Relaxed structures: P4/nmm AcOBr(001) on F-43m InP(100)

2 cells of AcOBr(001) on 2 of InP(100), with [1-10] along [001]; the film is strained by −3.1% and −3.1% in the plane and +4.4% along its normal. The learned potential PET-MAD placed the film on the substrate, for up to three pairs of terminations. DFT then relaxed up to 6 Å on each side of the interface, with the rest of the substrate held and the rest of the film rigid, and the same atoms of each slab alone.

The interface (12 Ac, 12 Br, 16 In, 12 O and 16 P atoms), relaxed in r2SCAN+rVV10:
68
Lattice="4.162 4.162 0 -4.162 4.162 0 0 0 60.48" pbc="T T F"
In -0.001 0.005 7.933
P 0.001 2.387 8.14
P 0.001 5.946 8.138
In -2.08 6.242 9.693
In 2.078 6.242 9.694
P -2.088 4.161 11.181
P 2.088 4.16 11.181
In 0 0 12.645
In 0 4.162 12.645
P 0 2.081 14.116
P 0 6.243 14.116
In -2.081 2.081 15.588
In 2.081 2.081 15.588
P -2.081 4.162 17.059
P 2.081 4.162 17.059
In 0 0 18.53
In 0 4.162 18.53
P 0 2.081 20.002
P 0 6.243 20.002
In -2.081 2.081 21.474
In 2.081 2.081 21.474
P -2.081 4.162 22.945
P 2.081 4.162 22.945
In 0 0 24.417
In 0 4.162 24.417
P 0.001 2.092 25.885
P 0.001 6.231 25.885
In -2.08 2.08 27.37
In -2.079 6.242 27.371
P -2.383 4.161 28.91
P 2.386 4.161 28.91
In 0.002 4.161 29.143
Br 0.003 2.099 31.359
Br 0.003 6.221 31.359
Ac -2.079 4.16 32.879
Ac 2.087 4.16 32.879
O -2.078 2.079 34.184
O -4.159 4.16 34.177
O 0.003 4.16 34.188
O -2.078 6.241 34.184
Ac 0.004 2.08 35.486
Ac 0.004 6.239 35.486
Br -2.077 4.159 37.039
Br 2.085 4.159 37.039
Br 0.006 2.08 39.154
Br 0.006 6.242 39.154
Ac -2.076 4.161 40.708
Ac 2.086 4.161 40.708
O -2.078 2.081 42.012
O -4.155 4.157 42.012
O 0.007 4.157 42.012
O -2.078 6.244 42.012
Ac 0.004 2.077 43.318
Ac 0.004 6.239 43.318
Br -2.077 4.159 44.867
Br 2.085 4.159 44.867
Br 0.006 2.08 46.982
Br 0.006 6.242 46.982
Ac -2.076 4.162 48.499
Ac 2.087 4.162 48.499
O -2.07 2.085 49.801
O -4.149 4.164 49.802
O 0.013 4.164 49.802
O -2.07 6.247 49.801
Ac 0.006 2.083 51.085
Ac 0.006 6.245 51.085
Br -2.079 4.168 52.696
Br 2.084 4.168 52.696

The strained slab of P4/nmm AcOBr(001) alone (12 Ac, 12 Br and 12 O atoms), relaxed in r2SCAN+rVV10:
36
Lattice="4.162 4.162 0 -4.162 4.162 0 0 0 34.56" pbc="T T F"
Br 0.004 2.074 6.512
Br 0.004 6.236 6.512
Ac -2.078 4.155 8.15
Ac 2.085 4.155 8.15
O -2.077 6.236 9.45
O 2.085 6.236 9.45
O 0.004 4.155 9.45
O 0.004 8.317 9.45
Ac 0.004 2.074 10.756
Ac 0.004 6.236 10.756
Br -2.078 4.154 12.31
Br 2.084 4.154 12.31
Br 0.005 2.075 14.425
Br 0.005 6.237 14.425
Ac -2.077 4.156 15.979
Ac 2.085 4.156 15.979
O 0.006 4.152 17.283
O -2.079 6.238 17.282
O 2.083 6.238 17.282
O 0.006 8.314 17.283
Ac 0.003 2.072 18.588
Ac 0.003 6.234 18.588
Br -2.078 4.154 20.138
Br 2.084 4.154 20.138
Br 0.005 2.075 22.253
Br 0.005 6.237 22.253
Ac -2.077 4.157 23.77
Ac 2.085 4.157 23.77
O -2.071 2.08 25.071
O -4.15 4.159 25.072
O 0.012 4.159 25.072
O -2.071 6.242 25.071
Ac 0.005 2.078 26.356
Ac 0.005 6.24 26.356
Br -2.079 4.163 27.967
Br 2.083 4.163 27.967

The interface (12 Ac, 12 Br, 16 In, 12 O and 16 P atoms), relaxed in r2SCAN+rVV10:
68
Lattice="4.162 4.162 0 -4.162 4.162 0 0 0 60.48" pbc="T T F"
P 0.004 6.188 6.633
In -1.606 6.25 8.455
In 1.603 6.253 8.465
P -2.086 4.17 9.867
P 2.081 4.167 9.863
In -0.003 0.025 11.362
In -0.002 4.137 11.358
P 0 2.081 12.826
P 0 6.243 12.826
In -2.081 2.081 14.298
In 2.081 2.081 14.298
P -2.081 4.162 15.769
P 2.081 4.162 15.769
In 0 0 17.241
In 0 4.162 17.241
P 0 2.081 18.712
P 0 6.243 18.712
In -2.081 2.081 20.184
In 2.081 2.081 20.184
P -2.081 4.162 21.655
P 2.081 4.162 21.655
In 0 0 23.127
In 0 4.162 23.127
P 0 2.081 24.598
P 0 6.243 24.598
In -2.073 6.244 26.033
In 2.068 6.244 26.109
P 2.211 4.114 27.552
P -1.951 4.212 27.552
In 0.173 0.422 28.989
In 0.173 3.745 28.99
P -0.76 2.083 30.513
Br 1.908 4.111 32.6
Br -2.254 4.209 32.601
Ac -0.16 2.079 34.166
Ac -0.155 6.24 34.216
O 1.927 2.078 35.498
O -0.153 4.16 35.496
O 4.009 4.159 35.496
O 1.926 6.24 35.495
Ac -2.233 4.16 36.798
Ac 1.929 4.158 36.798
Br -0.151 2.078 38.36
Br -0.151 6.24 38.36
Br -2.23 4.162 40.475
Br 1.932 4.162 40.475
Ac -0.15 2.08 42.029
Ac -0.15 6.242 42.029
O 1.933 2.076 43.333
O -0.152 4.162 43.333
O 4.01 4.163 43.333
O 1.933 6.238 43.333
Ac -2.232 4.158 44.639
Ac 1.93 4.158 44.639
Br -0.151 2.078 46.188
Br -0.151 6.24 46.188
Br -2.23 4.162 48.303
Br 1.932 4.162 48.303
Ac -0.15 2.081 49.82
Ac -0.15 6.243 49.82
O 1.939 2.083 51.123
O -0.144 4.166 51.122
O 4.018 4.166 51.122
O 1.939 6.245 51.123
Ac -2.23 4.165 52.406
Ac 1.932 4.165 52.406
Br -0.152 2.087 54.017
Br -0.152 6.249 54.017
